Relaxed structures from a DFT study of interstitial Ga in GaN (P63mc)

They can include metastable forms, forms that only their symmetry keeps from distorting, and reference structures, such as a clean host or a free molecule. Many lattices were held, and may come from another functional. Learned potentials proposed many of the starting structures, and made any amorphous part.

A supercell with the defect (79 Ga and 78 N atoms, charge +2, net moment 1 μB), relaxed in HSE06:
157
Lattice="11.1438 -2.7574 5.1846 -1.592 -8.2721 10.3692 6.3679 -5.5148 -10.3692" pbc="T T T"
N 7.917 -6.458 -8.48
Ga 6.341 -7.366 -7.791
N 6.327 -7.374 -5.827
N 12.774 -7.374 -5.823
N 9.55 -7.314 -5.767
N 4.786 -4.601 -5.824
Ga 6.348 -9.218 -5.182
Ga 4.739 -6.437 -5.177
Ga 7.796 -6.524 -5.018
Ga 11.302 -6.526 -5.014
N 6.365 -9.185 -3.235
N 9.552 -9.18 -3.237
N 12.737 -9.187 -3.229
N 15.911 -9.189 -3.233
N 4.773 -6.438 -3.228
N 3.192 -3.68 -3.225
N 6.374 -3.681 -3.234
N 7.942 -6.445 -3.144
N 11.157 -6.442 -3.141
Ga 4.776 -10.107 -2.597
Ga 7.957 -10.099 -2.604
Ga 11.145 -10.103 -2.596
Ga 14.323 -10.118 -2.593
Ga 15.901 -7.36 -2.594
Ga 4.779 -4.601 -2.592
Ga 6.329 -7.372 -2.539
Ga 9.551 -7.37 -2.546
Ga 12.766 -7.373 -2.539
Ga 7.944 -4.587 -2.547
N 7.959 -10.086 -0.657
N 6.363 -12.858 -0.645
N 4.771 -10.096 -0.645
N 11.141 -10.097 -0.646
N 14.315 -10.115 -0.64
N 3.178 -7.352 -0.636
N 6.36 -7.356 -0.609
N 9.553 -7.351 -0.615
N 12.748 -7.355 -0.608
N 4.786 -4.604 -0.643
N 7.961 -4.597 -0.614
N 11.149 -4.591 -0.611
N 3.187 -1.85 -0.644
Ga 7.964 -11.922 -0.077
Ga 1.576 -0.929 -0.077
Ga 14.327 -11.952 -0.002
Ga 4.757 -11.933 -0.047
Ga 11.171 -11.933 -0.047
Ga 3.183 -9.184 0.002
Ga 6.363 -9.191 0.007
Ga 9.553 -9.188 0.007
Ga 12.733 -9.194 0.01
Ga 4.768 -6.436 0.012
Ga 7.957 -6.437 0.018
Ga 11.148 -6.434 0.014
Ga 14.334 -6.43 0.013
Ga 3.183 -3.709 -0.048
Ga 6.37 -3.679 0.008
Ga 9.551 -3.674 0.013
N 4.728 -11.921 1.921
N 7.961 -11.899 1.89
N 11.191 -11.92 1.923
N 3.182 -3.731 1.922
N 14.333 -11.945 1.953
N 3.175 -9.187 1.954
N 6.363 -9.188 1.96
N 9.556 -9.186 1.959
N 12.738 -9.191 1.958
N 1.584 -6.442 1.954
N 4.77 -6.438 1.962
N 7.959 -6.437 1.963
N 11.147 -6.436 1.957
N 6.369 -3.682 1.959
N 9.548 -3.676 1.957
Ga 6.3 -12.827 2.377
Ga 9.622 -12.827 2.377
Ga 3.182 -1.917 2.375
Ga 12.759 -12.87 2.591
Ga 4.765 -10.085 2.591
Ga 7.962 -10.08 2.585
Ga 11.15 -10.088 2.593
Ga 14.323 -10.111 2.598
Ga 3.178 -7.351 2.595
Ga 12.736 -7.353 2.586
Ga 6.366 -7.348 2.593
Ga 9.554 -7.346 2.593
Ga 1.573 -4.613 2.586
Ga 4.79 -4.61 2.592
Ga 7.965 -4.6 2.593
Ga 11.138 -4.598 2.577
Ga 6.392 -1.852 2.584
Ga 7.961 -13.786 3.868
N 14.329 -15.63 4.537
N 12.729 -12.87 4.546
N 4.783 -10.114 4.545
N 7.96 -10.064 4.546
N 11.133 -10.118 4.548
N 12.728 -7.362 4.538
N 3.185 -7.35 4.547
N 6.363 -7.336 4.545
N 9.556 -7.346 4.547
N 1.593 -4.585 4.541
N 4.775 -4.578 4.543
N 7.966 -4.603 4.545
N 11.129 -4.604 4.527
N 6.4 -12.885 4.601
N 9.52 -12.886 4.606
N 1.596 -10.112 4.552
Ga 12.766 -14.707 5.192
Ga 4.747 -11.933 5.196
Ga 11.175 -11.932 5.205
Ga 3.183 -9.186 5.185
Ga 6.354 -9.156 5.188
Ga 9.567 -9.16 5.194
Ga 12.735 -9.194 5.185
Ga 1.593 -6.436 5.184
Ga 4.773 -6.428 5.182
Ga 7.965 -6.435 5.184
Ga 11.144 -6.433 5.178
Ga 3.182 -3.707 5.193
Ga 6.387 -3.704 5.191
Ga 9.552 -3.68 5.179
Ga 7.96 -11.761 5.354
N 12.729 -14.705 7.143
N 11.139 -11.952 7.145
N 3.191 -9.19 7.138
N 6.373 -9.189 7.135
N 9.55 -9.194 7.144
N 1.595 -6.426 7.137
N 4.78 -6.425 7.134
N 7.962 -6.435 7.135
N 11.14 -6.438 7.136
N 7.961 -11.928 7.228
Ga 9.568 -12.857 7.826
Ga 12.738 -12.866 7.787
Ga 1.598 -10.113 7.762
Ga 4.786 -10.109 7.765
Ga 7.96 -10.07 7.83
Ga 11.14 -10.109 7.787
Ga 9.548 -7.353 7.776
Ga 0.001 -7.349 7.761
Ga 3.19 -7.347 7.756
Ga 6.371 -7.347 7.769
N 4.796 -10.123 9.712
N 11.147 -10.11 9.737
N 6.376 -7.356 9.719
N 9.545 -7.361 9.727
N 3.197 -7.346 9.721
N 7.961 -10.103 9.76
Ga 3.206 -9.202 10.292
Ga 11.15 -11.945 10.38
Ga 6.368 -9.187 10.374
Ga 9.555 -9.191 10.379
N 11.149 -11.947 12.331
N 3.227 -9.215 12.258
N 6.371 -9.188 12.327
N 9.553 -9.188 12.329
Ga 7.964 -10.115 12.952
